Relaxed surfaces of W2C (P-31m)

Miller indices refer to the conventional cell with roughly a = 5.3 Å, c = 4.8 Å. A slab's termination, or an adsorbate's site, needn't be the most stable one. Unless it was free, the lattice is the bulk crystal's, which may come from another functional.

A (11-21) slab with CO added as an adsorbate (C25OW48), relaxed in RPBE with the first 37 atoms held:
74
Lattice="7.1186 0 0 -2.5606 14.005 0 0 0 23.9675" pbc="T T F"
C 7.101 0.012 6.339
C 2.305 6.027 7.048
C -0.944 10.618 7.006
C 1.01 13.009 7.029
C 0.324 3.689 7.067
W -1.137 12.787 7.185
W 3.247 1.065 7.342
W 5.364 3.662 7.322
W 0.143 5.839 7.313
W 1.973 8.063 7.308
W 4.105 10.563 7.319
W 0.602 1.593 7.425
W 3.108 13.114 7.419
W 4.397 6.141 7.519
W -0.68 8.556 7.512
W 1.072 10.951 7.519
W 2.35 3.991 7.553
C 3.864 2.728 8.404
C 2.576 9.707 8.411
W -1.104 10.823 9.349
W 5.303 1.511 9.442
W 0.171 3.806 9.392
W 2.113 6.151 9.395
W 4.03 8.511 9.418
W 0.844 13.149 9.351
C 0.323 1.68 9.5
C 4.247 6.38 9.531
C -0.952 8.682 9.521
C 2.962 13.379 9.494
W -2.045 13.569 9.728
W 2.437 1.983 9.808
W 4.318 4.246 9.805
W -0.755 6.567 9.781
W 1.157 8.976 9.791
W 3.06 11.254 9.79
C -0.619 12.389 10.709
C 0.67 5.373 10.758
W 2.826 13.529 11.642
W 0.17 1.781 11.654
W 2.096 4.199 11.737
W 4.106 6.51 11.683
W -1.124 8.803 11.67
W 0.801 11.197 11.687
C 0.994 9.08 11.948
C 2.916 11.396 11.943
C 2.279 2.082 11.969
W 4.417 2.249 12.033
C 4.212 4.382 11.963
W -0.79 4.611 12.111
W 1.133 6.947 12.111
W 3.126 9.264 12.091
W -2.078 11.636 12.064
W -0.125 13.958 12.073
C 5.868 1.027 13.045
C 4.599 8.045 13.054
W -0.999 6.798 13.93
W -2.309 13.769 13.911
W 2 2.163 14.046
W 4.052 4.65 14.039
W 0.815 9.208 13.984
W 2.788 11.544 13.986
W 4.355 0.137 14.145
W 6.457 2.679 14.135
W -0.081 11.943 14.144
W 3.065 7.184 14.191
W 5.187 9.719 14.187
W 1.187 4.945 14.282
C 2.282 0.082 14.397
C 6.152 4.741 14.423
C 0.987 7.081 14.45
C 4.912 11.764 14.414
C 2.692 9.628 14.861
C 2.644 3.732 15.13
O 3.606 8.859 15.523

A (11-21) slab with CO added as an adsorbate (C25OW48), relaxed in RPBE with the first 37 atoms held:
74
Lattice="7.1186 0 0 -2.5606 14.005 0 0 0 23.9675" pbc="T T F"
C 7.101 0.012 6.339
C 2.305 6.027 7.048
C -0.944 10.618 7.006
C 1.01 13.009 7.029
C 0.324 3.689 7.067
W -1.137 12.787 7.185
W 3.247 1.065 7.342
W 5.364 3.662 7.322
W 0.143 5.839 7.313
W 1.973 8.063 7.308
W 4.105 10.563 7.319
W 0.602 1.593 7.425
W 3.108 13.114 7.419
W 4.397 6.141 7.519
W -0.68 8.556 7.512
W 1.072 10.951 7.519
W 2.35 3.991 7.553
C 3.864 2.728 8.404
C 2.576 9.707 8.411
W -1.104 10.823 9.349
W 5.303 1.511 9.442
W 0.171 3.806 9.392
W 2.113 6.151 9.395
W 4.03 8.511 9.418
W 0.844 13.149 9.351
C 0.323 1.68 9.5
C 4.247 6.38 9.531
C -0.952 8.682 9.521
C 2.962 13.379 9.494
W -2.045 13.569 9.728
W 2.437 1.983 9.808
W 4.318 4.246 9.805
W -0.755 6.567 9.781
W 1.157 8.976 9.791
W 3.06 11.254 9.79
C -0.619 12.389 10.709
C 0.67 5.373 10.758
W 0.167 1.801 11.64
W 2.865 13.515 11.635
W 4.114 6.516 11.674
W -1.103 8.777 11.677
W 0.811 11.204 11.704
W 2.086 4.195 11.755
C 1.004 9.085 11.944
C 2.93 11.397 11.936
C 2.268 2.078 11.962
C 4.199 4.387 11.972
W -0.129 13.973 12.049
W 4.418 2.247 12.054
W -0.803 4.604 12.115
W 1.16 6.941 12.12
W 3.142 9.263 12.064
W -2.056 11.616 12.077
C 5.884 1.028 12.993
C 4.589 8.061 13.064
W -1.029 6.799 13.94
W 2.769 11.621 13.947
W -2.293 13.751 13.899
W 1.967 2.173 14.032
W 4.036 4.669 14.038
W 0.739 9.201 13.954
W 3.06 7.197 14.153
W 5.21 9.705 14.16
W -0.053 11.949 14.153
C 2.302 0.066 14.346
W 4.425 0.256 14.281
W 6.359 2.6 14.263
W 1.169 4.974 14.279
C 6.148 4.727 14.392
C 4.885 11.73 14.409
C 0.987 7.136 14.456
C 2.612 3.734 15.111
C 5.213 1.336 15.767
O 5.825 2.152 16.466

A (11-21) slab with CO added as an adsorbate (C25OW48), relaxed in RPBE with the first 37 atoms held:
74
Lattice="7.1186 0 0 -2.5606 14.005 0 0 0 23.9675" pbc="T T F"
C 7.101 0.012 6.339
C 2.305 6.027 7.048
C -0.944 10.618 7.006
C 1.01 13.009 7.029
C 0.324 3.689 7.067
W -1.137 12.787 7.185
W 3.247 1.065 7.342
W 5.364 3.662 7.322
W 0.143 5.839 7.313
W 1.973 8.063 7.308
W 4.105 10.563 7.319
W 0.602 1.593 7.425
W 3.108 13.114 7.419
W 4.397 6.141 7.519
W -0.68 8.556 7.512
W 1.072 10.951 7.519
W 2.35 3.991 7.553
C 3.864 2.728 8.404
C 2.576 9.707 8.411
W -1.104 10.823 9.349
W 5.303 1.511 9.442
W 0.171 3.806 9.392
W 2.113 6.151 9.395
W 4.03 8.511 9.418
W 0.844 13.149 9.351
C 0.323 1.68 9.5
C 4.247 6.38 9.531
C -0.952 8.682 9.521
C 2.962 13.379 9.494
W -2.045 13.569 9.728
W 2.437 1.983 9.808
W 4.318 4.246 9.805
W -0.755 6.567 9.781
W 1.157 8.976 9.791
W 3.06 11.254 9.79
C -0.619 12.389 10.709
C 0.67 5.373 10.758
W 0.173 1.771 11.66
W 2.094 4.196 11.742
W 4.109 6.509 11.68
W -1.108 8.768 11.654
W 0.802 11.197 11.692
W 2.842 13.52 11.662
C 0.993 9.074 11.947
C 2.919 11.388 11.935
C 2.284 2.081 11.968
W 4.42 2.249 12.034
C 4.207 4.385 11.969
W -0.794 4.619 12.114
W 1.154 6.941 12.118
W 3.145 9.261 12.078
W -2.08 11.634 12.053
W -0.113 13.96 12.072
C 5.862 1.033 13.065
C 4.609 8.072 13.052
W -1.009 6.811 13.935
W 0.745 9.209 13.948
W 2.757 11.624 13.947
W -2.305 13.769 13.905
W 2.009 2.167 14.041
W 4.063 4.65 14.045
W 6.479 2.697 14.124
W -0.1 11.929 14.138
W 4.361 0.105 14.152
W 3.087 7.21 14.151
W 1.192 4.977 14.281
W 5.161 9.658 14.289
C 2.283 0.068 14.396
C 6.165 4.758 14.432
C 1.013 7.149 14.449
C 4.863 11.735 14.371
C 2.632 3.748 15.127
C 5.265 9.39 16.306
O 5.332 9.234 17.458

A (11-21) slab with OH added as an adsorbate (C24HOW48), relaxed in RPBE with the first 37 atoms held:
74
Lattice="7.1186 0 0 -2.5606 14.005 0 0 0 23.9675" pbc="T T F"
C 7.101 0.012 6.339
C 2.305 6.027 7.048
C -0.944 10.618 7.006
C 1.01 13.009 7.029
C 0.324 3.689 7.067
W -1.137 12.787 7.185
W 3.247 1.065 7.342
W 5.364 3.662 7.322
W 0.143 5.839 7.313
W 1.973 8.063 7.308
W 4.105 10.563 7.319
W 0.602 1.593 7.425
W 3.108 13.114 7.419
W 4.397 6.141 7.519
W -0.68 8.556 7.512
W 1.072 10.951 7.519
W 2.35 3.991 7.553
C 3.864 2.728 8.404
C 2.576 9.707 8.411
W -1.104 10.823 9.349
W 5.303 1.511 9.442
W 0.171 3.806 9.392
W 2.113 6.151 9.395
W 4.03 8.511 9.418
W 0.844 13.149 9.351
C 0.323 1.68 9.5
C 4.247 6.38 9.531
C -0.952 8.682 9.521
C 2.962 13.379 9.494
W -2.045 13.569 9.728
W 2.437 1.983 9.808
W 4.318 4.246 9.805
W -0.755 6.567 9.781
W 1.157 8.976 9.791
W 3.06 11.254 9.79
C -0.619 12.389 10.709
C 0.67 5.373 10.758
W 0.163 1.796 11.649
W 2.095 4.19 11.735
W 4.105 6.518 11.668
W -1.098 8.777 11.679
W 0.81 11.197 11.697
W 2.85 13.513 11.659
C 1.008 9.08 11.946
C 2.929 11.383 11.932
C 2.284 2.07 11.958
W 4.423 2.25 12.037
C 4.212 4.387 11.97
W -0.793 4.608 12.12
W 1.16 6.933 12.122
W 3.144 9.253 12.056
W -2.056 11.618 12.073
W -0.114 13.96 12.075
C 5.891 1.014 13.041
C 4.594 8.054 13.061
W 2.774 11.639 13.939
W -2.269 13.739 13.878
W 1.941 2.169 14.018
W 4.046 4.689 14.035
W -1.014 6.811 13.951
W 0.75 9.205 13.955
W 4.378 0.165 14.202
W 6.411 2.666 14.2
W 3.069 7.194 14.16
W 5.215 9.694 14.157
W -0.058 11.928 14.153
W 1.18 4.951 14.279
C 2.299 0.072 14.388
C 6.151 4.75 14.43
C 4.882 11.723 14.414
C 1.002 7.13 14.46
C 2.687 3.68 15.109
O 5.131 1.645 15.611
H 4.398 2.24 15.888
